Relaxed structures: I4/mcm Ta5Si3(110) on P41212 TeO2(110)

3 cells of Ta5Si3(110) on 2 of TeO2(110), with [1-1-3] along [1-1-1]; the film is strained by −0.3% and −3.9% in the plane and +1.4% along its normal. The learned potential PET-MAD placed the film on the substrate, for up to three pairs of terminations. DFT then relaxed up to 6 Å on each side of the interface, with the rest of the substrate held and the rest of the film rigid, and the same atoms of each slab alone.

The strained slab of I4/mcm Ta5Si3(110) alone (36 Si and 60 Ta atoms), relaxed in r2SCAN+rVV10:
96
Lattice="6.7541 7.6001 0 -6.7541 7.6001 0 0 0 25.92" pbc="T T F"
Ta 3.655 4.909 6.616
Ta -3.099 7.442 6.616
Ta 2.13 7.441 6.616
Ta -4.624 9.975 6.616
Ta 3.656 9.976 6.617
Ta 2.13 12.508 6.616
Si -0.484 2.376 7.168
Si -0.485 7.443 7.168
Si -0.485 12.509 7.168
Ta -1.903 4.91 7.601
Ta 0.933 4.91 7.599
Ta -5.821 7.443 7.599
Ta 4.851 7.443 7.601
Ta -1.903 9.976 7.601
Ta 0.933 9.977 7.599
Si 2.892 3.642 8.674
Si -3.863 6.175 8.674
Si 2.892 6.175 8.674
Si -3.862 8.708 8.674
Si 2.891 8.709 8.674
Si 2.893 11.242 8.674
Ta -1.85 2.374 9.597
Ta 0.88 2.374 9.596
Ta -1.85 7.441 9.597
Ta 0.88 7.441 9.596
Ta -1.85 12.508 9.597
Ta 0.88 12.508 9.596
Si -0.485 4.908 9.816
Si 6.269 7.441 9.816
Si -0.485 9.975 9.816
Ta -2.901 4.908 10.714
Ta 1.93 4.909 10.714
Ta -4.824 7.443 10.714
Ta 3.854 7.441 10.714
Ta -2.901 9.975 10.714
Ta 1.93 9.976 10.714
Ta -0.483 1.1 12.16
Si 1.748 2.383 12.161
Ta -0.487 3.651 12.16
Si 4.036 4.9 12.159
Ta -0.483 6.167 12.16
Si -2.718 7.433 12.159
Si 1.748 7.45 12.161
Ta -0.487 8.718 12.16
Si 4.036 9.966 12.159
Ta -0.483 11.233 12.16
Si 1.748 12.517 12.161
Ta -0.487 13.785 12.16
Ta -2.908 4.91 13.625
Ta 1.937 4.903 13.627
Ta -4.817 7.437 13.627
Ta 3.846 7.443 13.625
Ta -2.908 9.976 13.625
Ta 1.937 9.97 13.627
Si -0.485 4.908 14.511
Si 6.269 7.441 14.511
Si -0.485 9.975 14.511
Ta -1.87 2.375 14.656
Ta 0.901 2.371 14.658
Ta -1.87 7.442 14.656
Ta 0.901 7.438 14.658
Ta -1.87 12.508 14.656
Ta 0.901 12.504 14.658
Si 2.892 3.64 15.742
Si -3.862 6.173 15.742
Si 2.893 6.174 15.739
Si -3.861 8.707 15.739
Si 2.892 8.706 15.742
Si 2.893 11.24 15.739
Ta -1.852 4.907 16.711
Ta 0.882 4.906 16.712
Ta -5.872 7.439 16.712
Ta 4.902 7.441 16.711
Ta -1.852 9.974 16.711
Ta 0.882 9.972 16.712
Si -0.486 2.372 16.873
Si -0.486 7.439 16.873
Si -0.486 12.506 16.873
Ta 1.921 2.372 17.874
Ta 3.86 4.908 17.878
Ta -2.894 7.441 17.878
Ta 1.921 7.438 17.874
Ta 3.86 9.974 17.878
Ta 1.921 12.505 17.874
Ta -0.485 1.116 19.126
Ta -0.486 3.642 19.117
Ta -0.485 6.183 19.126
Ta -0.486 8.709 19.117
Ta -0.485 11.249 19.126
Ta -0.486 13.776 19.117
Si -2.726 4.918 19.294
Si 1.755 4.913 19.299
Si -4.999 7.447 19.299
Si 4.029 7.451 19.294
Si -2.726 9.985 19.294
Si 1.755 9.98 19.299

The interface (96 O, 36 Si, 60 Ta and 48 Te atoms), relaxed in r2SCAN+rVV10:
240
Lattice="6.7541 7.6001 0 -6.7541 7.6001 0 0 0 50.4" pbc="T T F"
O -1.953 8.599 7.634
O 4.801 8.599 7.634
Te 0.072 0.448 8.097
Te 0.072 8.049 8.097
Te -3.47 9.582 8.101
Te 3.284 9.582 8.101
O -4.538 8.049 8.366
O 2.216 8.049 8.366
O 0.128 1.951 9.21
O -0.343 6.646 9.235
O 0.128 9.551 9.21
O -0.343 14.246 9.235
O -3.023 9.997 9.912
O 3.731 9.997 9.912
O -3.843 5.323 9.975
O 2.911 5.323 9.975
O -1.318 4.394 10.72
O -1.318 11.994 10.72
O 1.33 3.455 11.062
Te -3.39 4.003 11.139
Te 3.365 4.003 11.139
O 1.33 11.055 11.062
Te -0.14 5.776 11.231
Te -0.14 13.376 11.231
Te 0.114 2.041 11.337
Te 0.114 9.641 11.337
Te -3.392 7.571 11.427
Te 3.362 7.571 11.427
O -5.483 8.149 11.505
O 1.271 8.149 11.505
O -1.395 7.1 11.788
O 5.359 7.1 11.788
O -3.886 6.176 12.636
O 2.868 6.176 12.636
O -3.049 8.986 12.651
O 3.705 8.986 12.651
O -0.398 5.154 13.27
O -0.398 12.754 13.27
O 0.426 2.323 13.411
O 0.426 9.923 13.411
O -2.041 3.311 14.277
O 2.041 4.289 14.277
O -2.041 10.911 14.277
O 2.041 11.889 14.277
Te 0 3.8 14.53
Te 0 11.4 14.53
Te -3.531 5.7 14.684
Te 3.223 5.7 14.684
Te -3.223 9.5 14.684
Te 3.531 9.5 14.684
Te 0 0 14.839
Te 0 7.6 14.839
O -4.713 7.111 15.092
O 2.041 7.111 15.092
O -2.041 8.089 15.092
O 4.713 8.089 15.092
O 0.407 1.411 16.02
O -0.407 6.189 16.02
O 0.407 9.011 16.02
O -0.407 13.789 16.02
O -3.784 5.211 16.726
O 2.97 5.211 16.726
O -2.97 9.989 16.726
O 3.784 9.989 16.726
O 1.336 3.311 17.654
O -1.336 4.289 17.654
O 1.336 10.911 17.654
O -1.336 11.889 17.654
Te -3.377 3.8 17.907
Te 3.377 3.8 17.907
Te 0.154 1.9 18.061
Te -0.154 5.7 18.061
Te 0.154 9.5 18.061
Te -0.154 13.3 18.061
Te -3.377 7.6 18.216
Te 3.377 7.6 18.216
O -1.336 7.111 18.469
O 5.418 7.111 18.469
O -5.418 8.089 18.469
O 1.336 8.089 18.469
O -3.784 6.189 19.397
O 2.97 6.189 19.397
O -2.97 9.011 19.397
O 3.784 9.011 19.397
O 0.407 2.389 20.103
O -0.407 5.211 20.103
O 0.407 9.989 20.103
O -0.407 12.811 20.103
O -2.041 3.311 21.031
O 2.041 4.289 21.031
O -2.041 10.911 21.031
O 2.041 11.889 21.031
Te 0 3.8 21.284
Te 0 11.4 21.284
Te -3.531 5.7 21.439
Te 3.223 5.7 21.439
Te -3.223 9.5 21.439
Te 3.531 9.5 21.439
Te 0 0 21.593
Te 0 7.6 21.593
O -4.713 7.111 21.846
O 2.041 7.111 21.846
O -2.041 8.089 21.846
O 4.713 8.089 21.846
O 0.344 9.134 22.625
O 0.381 1.406 22.703
O -0.423 6.245 22.891
O -0.433 13.792 22.858
O -3.858 5.238 23.531
O 2.878 5.215 23.48
O -3.13 9.924 23.523
O 3.827 10.019 23.504
O -1.403 11.8 24.159
O 1.328 10.836 24.365
O 1.277 3.392 24.545
O -1.408 4.4 24.63
O 1.364 7.811 24.57
Te 0.206 9.335 24.647
Te 3.275 3.795 24.663
Te 3.331 11.408 24.653
Te -0.369 13.235 24.718
Te -0.181 5.856 24.818
Te 0.015 2.175 25.316
O 5.007 6.796 25.387
O -1.339 7.161 25.417
Te -3.659 7.773 25.369
O -5.631 8.202 25.446
Te 3.201 7.672 25.803
O -3.158 9.159 26.426
O 2.491 6.171 26.494
O -4.232 6.359 26.632
O 0.98 9.162 26.607
O -0.394 11.672 26.653
O 0.115 2.762 27.059
O 3.878 8.33 27.74
Te 0.158 10.364 27.796
O -2.315 5.87 28.189
O 1.911 11.13 28.176
Te -5.348 6.819 28.253
Te 4.529 5.568 28.507
Te 0.196 4.642 28.889
O 2.388 2.712 29.288
O -2.341 2.69 29.397
O -2.193 9.133 29.372
Ta 4.123 8.324 29.561
Ta -2.441 5.937 29.933
Ta 2.62 11.031 29.928
Ta -4.104 8.484 30.016
Ta -2.579 11.011 30.074
Ta 2.375 6.008 30.189
Si -0.037 0.743 30.762
Si -0.036 6.435 30.901
Si 0.065 11.095 30.898
Ta 1.448 3.283 31.049
Ta -1.35 3.331 31.064
Ta -1.366 8.605 31.142
Ta 1.43 13.552 31.142
Ta 1.442 8.641 31.16
Ta -1.328 13.523 31.191
Si -3.294 4.681 32.132
Si -3.315 7.215 32.144
Si 3.429 7.244 32.128
Si 3.369 4.687 32.156
Si 3.434 9.763 32.185
Si -3.36 9.761 32.252
Ta 1.397 5.957 33.139
Ta -5.354 8.45 33.132
Ta -1.331 5.947 33.208
Ta 5.422 8.505 33.165
Ta -1.341 11.023 33.151
Ta 1.446 11.059 33.191
Si 0.039 3.467 33.333
Si 0.049 8.468 33.37
Si 0.054 13.56 33.384
Ta 4.374 5.942 34.236
Ta -4.277 5.961 34.245
Ta 2.467 8.488 34.238
Ta -2.379 3.417 34.273
Ta 2.447 3.439 34.252
Ta -2.377 8.489 34.266
Ta 0.038 2.17 35.705
Ta 0.042 4.685 35.705
Si -2.193 5.952 35.704
Si 2.272 5.968 35.706
Ta 0.038 7.236 35.705
Si -4.482 8.502 35.706
Si 4.561 8.485 35.704
Ta 0.042 9.752 35.705
Si -2.193 11.018 35.704
Si 2.272 11.035 35.706
Ta 0.038 12.303 35.705
Ta 0.042 14.818 35.705
Ta -2.384 3.428 37.17
Ta 2.462 3.422 37.172
Ta -4.292 5.955 37.172
Ta 4.371 5.962 37.17
Ta -2.383 8.495 37.17
Ta 2.462 8.488 37.172
Si 0.04 3.426 38.056
Si 0.04 8.493 38.056
Si 0.04 13.56 38.056
Ta -1.345 5.96 38.201
Ta 1.426 5.956 38.203
Ta -5.328 8.489 38.203
Ta 5.409 8.493 38.201
Ta -1.345 11.027 38.201
Ta 1.426 11.023 38.203
Si -3.337 4.691 39.286
Si 3.417 4.692 39.284
Si -3.337 7.225 39.284
Si 3.417 7.225 39.286
Si -3.337 9.758 39.286
Si 3.417 9.759 39.284
Ta -1.327 3.426 40.255
Ta 1.407 3.424 40.257
Ta -1.327 8.492 40.255
Ta 1.407 8.491 40.257
Ta -1.327 13.559 40.255
Ta 1.407 13.557 40.257
Si 0.039 0.891 40.418
Si 0.039 5.957 40.418
Si 0.039 11.024 40.418
Ta -2.369 5.959 41.422
Ta 2.446 5.957 41.419
Ta -4.309 8.49 41.419
Ta 4.385 8.493 41.422
Ta -2.369 11.026 41.422
Ta 2.446 11.024 41.419
Ta 0.039 2.161 42.661
Ta 0.04 4.701 42.67
Ta 0.039 7.227 42.661
Ta 0.039 9.768 42.67
Ta 0.039 12.294 42.661
Ta 0.04 14.834 42.67
Si -2.201 3.436 42.838
Si 2.28 3.432 42.844
Si -4.474 5.965 42.844
Si 4.553 5.97 42.838
Si -2.201 8.503 42.838
Si 2.28 8.498 42.844

The interface (96 O, 36 Si, 60 Ta and 48 Te atoms), relaxed in r2SCAN+rVV10:
240
Lattice="6.7541 7.6001 0 -6.7541 7.6001 0 0 0 50.4" pbc="T T F"
O -1.615 2.938 7.081
O -1.615 10.538 7.081
Te -3.117 9.831 7.777
Te 3.637 9.831 7.777
Te -0.508 7.58 7.886
Te 6.246 7.58 7.886
O -2.409 7.999 8.083
O 4.346 7.999 8.083
O 0.322 1.213 9.003
O -0.55 6.059 8.953
O 0.322 8.813 9.003
O -0.55 13.659 8.953
O -2.956 10.078 9.686
O 3.799 10.078 9.686
O -3.834 5.314 9.79
O 2.92 5.314 9.79
O 1.272 3.252 10.559
O 1.272 10.852 10.559
O -1.398 4.215 10.811
O -1.397 11.815 10.811
Te -3.483 3.938 10.937
Te 3.271 3.938 10.937
Te -0.212 5.653 11.034
Te -0.212 13.253 11.034
Te 0.09 1.887 11.077
Te 0.089 9.486 11.077
Te -3.449 7.555 11.207
Te 3.306 7.555 11.207
O -1.404 7.076 11.435
O 5.351 7.076 11.435
O -5.496 8.042 11.507
O 1.258 8.042 11.507
O -3.836 6.146 12.424
O 2.918 6.145 12.424
O -3.009 8.956 12.426
O 3.745 8.956 12.426
O 0.411 2.395 13.091
O -0.378 5.246 13.134
O 0.411 9.995 13.091
O -0.378 12.846 13.134
O -2.041 3.311 14.048
O 2.041 4.289 14.048
O -2.041 10.911 14.048
O 2.041 11.889 14.048
Te 0 3.8 14.301
Te 0 11.4 14.301
Te -3.531 5.7 14.455
Te 3.223 5.7 14.455
Te -3.223 9.5 14.455
Te 3.531 9.5 14.455
Te 0 0 14.609
Te 0 7.6 14.609
O -4.713 7.111 14.863
O 2.041 7.111 14.863
O -2.041 8.089 14.863
O 4.713 8.089 14.863
O 0.407 1.411 15.791
O -0.407 6.189 15.791
O 0.407 9.011 15.791
O -0.407 13.789 15.791
O -3.784 5.211 16.496
O 2.97 5.211 16.496
O -2.97 9.989 16.496
O 3.784 9.989 16.496
O 1.336 3.311 17.425
O -1.336 4.289 17.425
O 1.336 10.911 17.425
O -1.336 11.889 17.425
Te -3.377 3.8 17.678
Te 3.377 3.8 17.678
Te 0.154 1.9 17.832
Te -0.154 5.7 17.832
Te 0.154 9.5 17.832
Te -0.154 13.3 17.832
Te -3.377 7.6 17.987
Te 3.377 7.6 17.987
O -1.336 7.111 18.239
O 5.418 7.111 18.239
O -5.418 8.089 18.239
O 1.336 8.089 18.239
O -3.784 6.189 19.168
O 2.97 6.189 19.168
O -2.97 9.011 19.168
O 3.784 9.011 19.168
O 0.407 2.389 19.873
O -0.407 5.211 19.873
O 0.407 9.989 19.873
O -0.407 12.811 19.873
O -2.041 3.311 20.802
O 2.041 4.289 20.802
O -2.041 10.911 20.802
O 2.041 11.889 20.802
Te 0 3.8 21.055
Te 0 11.4 21.055
Te -3.531 5.7 21.209
Te 3.223 5.7 21.209
Te -3.223 9.5 21.209
Te 3.531 9.5 21.209
Te 0 0 21.364
Te 0 7.6 21.364
O -4.713 7.111 21.617
O 2.041 7.111 21.617
O -2.041 8.089 21.617
O 4.713 8.089 21.617
O -0.396 6.113 22.43
O -0.358 13.752 22.527
O 0.424 1.389 22.58
O 0.41 8.938 22.708
O -3.915 5.177 23.223
O 2.915 5.209 23.22
O -2.944 10.037 23.207
O 3.727 10.022 23.273
O 1.291 3.299 24.2
O -1.389 4.396 24.167
O -1.4 11.959 24.238
Te 3.298 3.786 24.424
O 1.286 10.847 24.446
Te 0.017 1.93 24.541
Te -0.22 5.84 24.506
Te 3.302 11.446 24.47
O -1.304 7.384 24.61
Te 0.04 9.401 24.601
Te -0.265 13.4 24.648
O 5.353 7.322 24.716
Te -3.538 7.766 24.811
Te 3.351 7.853 24.903
O -5.587 8.192 25.181
O 1.221 8.168 25.354
O -3.058 9.241 25.835
O -3.699 6.377 26.031
O 3.812 9.234 25.989
O 3.172 6.364 26.183
O -0.732 5.633 26.5
O -0.016 2.644 26.649
O -0.695 13.137 26.662
Te 4.329 5.426 27.475
Te -0.64 4.111 27.569
O 1.173 4.551 28.133
Te -3.915 5.96 28.498
Te -3.919 9.045 28.563
O 6.189 7.664 28.785
O -0.313 9.671 28.784
O 2.878 10.835 29.831
O 2.86 5.89 29.932
Ta 4.761 7.055 29.921
Ta 0.987 4.695 30.047
Ta -5.901 7.256 30.022
Ta -1.943 4.542 30.075
Ta -1.783 9.729 30.081
Ta 1.086 9.802 30.061
Si -0.47 6.959 30.199
Si -0.465 2.343 30.287
Si -0.512 12.346 30.255
Ta -2.888 7.254 30.95
Ta 1.952 12.345 31.05
Ta 1.918 2.178 31.145
Ta 1.924 7.314 31.117
Ta 3.875 9.548 31.109
Ta 3.836 4.554 31.157
Si -4.947 7.251 32.494
Ta -0.458 8.458 32.51
Si -2.711 9.692 32.547
Ta -0.454 11.015 32.541
Ta -0.46 0.901 32.559
Si 1.729 4.602 32.628
Si -2.738 4.8 32.563
Ta -0.479 5.955 32.623
Si 4.069 7.205 32.572
Si 1.777 9.719 32.608
Ta -0.451 13.545 32.567
Ta -0.528 3.41 32.663
Ta 3.87 4.687 34.03
Ta -2.882 7.215 33.996
Ta 1.946 7.204 34.02
Ta 3.873 9.731 34.037
Ta -4.814 9.762 34.025
Ta 1.941 12.281 34.015
Si -0.47 2.103 34.936
Si -0.47 7.251 34.913
Si -0.47 12.273 34.91
Ta -5.831 7.207 35.044
Ta -1.859 4.675 35.067
Ta 0.905 4.697 35.101
Ta 4.909 7.196 35.083
Ta -1.849 9.739 35.058
Ta 0.908 9.753 35.074
Si 2.908 3.414 36.123
Si -3.846 5.948 36.123
Si 2.908 5.946 36.128
Si -3.847 8.479 36.128
Si 2.908 8.481 36.123
Si 2.908 11.013 36.128
Ta -1.847 2.146 37.179
Ta 0.907 2.146 37.179
Ta -1.847 7.212 37.179
Ta 0.907 7.213 37.179
Ta -1.847 12.279 37.179
Ta 0.907 12.28 37.179
Si -0.471 4.678 37.336
Si 6.284 7.211 37.336
Si -0.471 9.745 37.336
Ta -2.894 4.681 38.213
Ta 1.952 4.679 38.21
Ta -4.803 7.212 38.21
Ta 3.86 7.214 38.213
Ta -2.894 9.748 38.213
Ta 1.952 9.746 38.21
Ta -0.471 0.865 39.684
Si 1.76 2.145 39.672
Ta -0.472 3.424 39.683
Si 4.05 4.676 39.672
Ta -0.471 5.932 39.684
Si -2.704 7.209 39.672
Si 1.76 7.212 39.672
Ta -0.472 8.49 39.683
Si 4.05 9.742 39.672
Ta -0.471 10.999 39.684
Si 1.76 12.279 39.672
Ta -0.472 13.557 39.683
Ta -2.889 4.677 41.123
Ta 1.946 4.677 41.125
Ta -4.808 7.21 41.125
Ta 3.865 7.21 41.123
Ta -2.889 9.744 41.123
Ta 1.946 9.744 41.125
Ta -1.878 2.143 42.139
Ta 0.935 2.142 42.137
Si -0.47 4.676 42.132
Ta -1.878 7.209 42.139
Ta 0.935 7.208 42.137
Si 6.284 7.21 42.132
Si -0.47 9.743 42.132
Ta -1.878 12.276 42.139
Ta 0.935 12.275 42.137
Si 2.907 3.409 43.275
Si -3.847 5.943 43.275
Si 2.906 5.944 43.28
Si -3.848 8.477 43.28
Si 2.907 8.476 43.275
Si 2.906 11.011 43.28

The strained slab of I4/mcm Ta5Si3(110) alone (36 Si and 60 Ta atoms), relaxed in r2SCAN+rVV10:
96
Lattice="6.7541 7.6001 0 -6.7541 7.6001 0 0 0 26.88" pbc="T T F"
Si -0.619 2.29 6.858
Ta -2.003 4.82 6.918
Ta 0.763 4.82 6.917
Ta -5.989 7.354 6.918
Si -0.619 7.355 6.858
Ta 4.751 7.354 6.917
Ta -2.003 9.888 6.917
Ta 0.764 9.886 6.918
Si -0.619 12.422 6.858
Ta 1.845 2.288 7.836
Ta 3.671 4.82 7.835
Ta -3.083 7.354 7.836
Ta 1.846 7.353 7.834
Ta 3.671 9.883 7.835
Ta 1.844 12.419 7.837
Ta -0.62 1.033 9.303
Ta -0.619 3.545 9.303
Si -2.853 4.824 9.319
Si 1.615 4.821 9.319
Ta -0.619 6.1 9.303
Si -5.139 7.355 9.319
Si 3.901 7.356 9.319
Ta -0.618 8.612 9.303
Si -2.853 9.887 9.319
Si 1.615 9.893 9.319
Ta -0.62 11.167 9.303
Ta -0.619 13.679 9.303
Ta 1.796 2.291 10.761
Ta 3.72 4.824 10.761
Ta -3.034 7.357 10.761
Ta 1.796 7.357 10.761
Ta 3.72 9.89 10.761
Ta 1.796 12.424 10.761
Si -0.619 2.29 11.653
Si -0.619 7.357 11.653
Si -0.619 12.423 11.653
Ta -2.003 4.822 11.813
Ta 0.765 4.824 11.814
Ta -5.989 7.358 11.814
Ta 4.751 7.356 11.813
Ta -2.003 9.89 11.813
Ta 0.765 9.89 11.814
Si 2.759 3.559 12.862
Si -3.995 6.092 12.862
Si 2.758 6.09 12.867
Si -3.996 8.624 12.867
Si 2.759 8.625 12.862
Si 2.758 11.157 12.867
Ta -1.996 2.29 13.918
Ta 0.758 2.291 13.918
Ta -1.996 7.357 13.918
Ta 0.758 7.357 13.918
Ta -1.996 12.423 13.918
Ta 0.758 12.424 13.918
Si -0.62 4.822 14.075
Si 6.134 7.356 14.075
Si -0.62 9.889 14.075
Ta 1.802 4.823 14.949
Ta -4.952 7.357 14.949
Ta 1.802 9.89 14.949
Ta -3.044 4.825 14.952
Ta 3.71 7.359 14.952
Ta -3.044 9.892 14.952
Ta -0.621 1.01 16.423
Si 1.611 2.29 16.411
Ta -0.621 3.568 16.422
Si 3.901 4.82 16.41
Ta -0.621 6.076 16.423
Si -2.853 7.353 16.41
Si 1.611 7.356 16.411
Ta -0.621 8.635 16.422
Si 3.901 9.887 16.41
Ta -0.621 11.143 16.423
Si 1.611 12.423 16.411
Ta -0.621 13.701 16.422
Ta -3.038 4.822 17.862
Ta 1.796 4.822 17.864
Ta -4.958 7.355 17.864
Ta 3.716 7.355 17.862
Ta -3.038 9.888 17.862
Ta 1.797 9.888 17.864
Ta -2.027 2.287 18.878
Ta 0.786 2.286 18.876
Si -0.619 4.821 18.871
Ta -2.027 7.354 18.878
Ta 0.786 7.353 18.876
Si 6.135 7.354 18.871
Si -0.619 9.888 18.871
Ta -2.027 12.42 18.878
Ta 0.786 12.419 18.876
Si 2.758 3.554 20.014
Si -3.997 6.087 20.014
Si 2.756 6.088 20.019
Si -3.998 8.621 20.019
Si 2.758 8.62 20.014
Si 2.757 11.155 20.019
